ScTiRu6B (P4/nmm)

This crystal was built from Sc2Rh6B (Fm-3m; itself a constructed crystal) by replacing Rh by Ru, then replacing 50% of the Sc by Ti in an ordered pattern, then rearranging the Ti and Sc atoms into a pattern of space group P4/nmm.

The geometry is from r2SCAN (VASP, 520 eV cutoff) under symmetry constraints. Single-point runs followed with LDA (VASP). Values from PBEsol (GPAW) and the machine-learned potential SevenNet-0 follow a separate relaxation.

Computing times, on virtual CPUs of a shared Intel Xeon server
Method | k-points | One run
r2SCAN (VASP) | 6×6×4 | not given
PBEsol (GPAW) | 6×6×4 | 3.8 min on 8 CPUs
LDA (VASP) | 6×6×4 | not given
LAK (VASP) | 6×6×4 | not given
TM (VASP) | 6×6×4 | not given
SevenNet-0 | n/a | under 1 s on 1 CPU
One run is the wall time to compute the 18-atom cell from scratch, at fixed geometry with those k-points, plus any analysis of its bands, orbitals and charges, which differs between methods.

Optical values are for the mean permittivity over polarisations, from direct transitions, broadened by 0.1 eV or more, and lack excitons, local fields and phonons. They have a k-mesh of their own (8×8×6), which can leave them a few per cent off. Free electrons have Gaussian fillings of 0.2 eV here, and an assumed damping of 0.1 eV. In tests on known metals, the reflectance of orange or red light was typically 5 points off, but up to 30 in coloured ones such as copper and gold. In tests on known crystals, the index and extinction at 193 nm were typically 0.1 off, and at times 0.6. The density of states is a broadened average over interpolated bands, and can be 20% or more from the value at the Fermi level itself.

Property | Method and value
Formation energy (eV/atom) | r2SCAN gives −0.308, PBEsol gives −0.260, SevenNet-0 gives −0.361
Volume per atom (Å³) | r2SCAN gives 13.84, PBEsol gives 13.56, SevenNet-0 gives 14.18
Reflectance at 589 nm (%) | r2SCAN gives 59.6, PBEsol gives 60.2
Refractive index at 589 nm | r2SCAN gives 4.55, PBEsol gives 4.10
Extinction coefficient at 193 nm | r2SCAN gives 2.38, PBEsol gives 2.24
Bulk modulus (GPa) | SevenNet-0 gives 218
Density of states within 0.4 eV of E_F (states/eV per atom) | r2SCAN gives 1.11, PBEsol gives 1.17, LDA gives 1.20

It has no band gap in r2SCAN, and the states at the Fermi level are mainly Ru d. In VASP, PBEsol gives a refractive index at 589 nm of 4.54 (while in GPAW it gives 4.10).

At 0 K, SevenNet-0 finds no imaginary vibration in a supercell of 72 atoms.

Tetragonal, P4/nmm (No. 129, origin choice 1), with a = 5.593 Å, c = 7.963 Å
B 2c (0, 1/2, 0.236)
Ti 2b (0, 0, 1/2)
Sc 2a (0, 0, 0)
Ru 2c (1/2, 0, 0.497), 2c (1/2, 0, 0.022), 8j (0.263, 0.237, 0.263)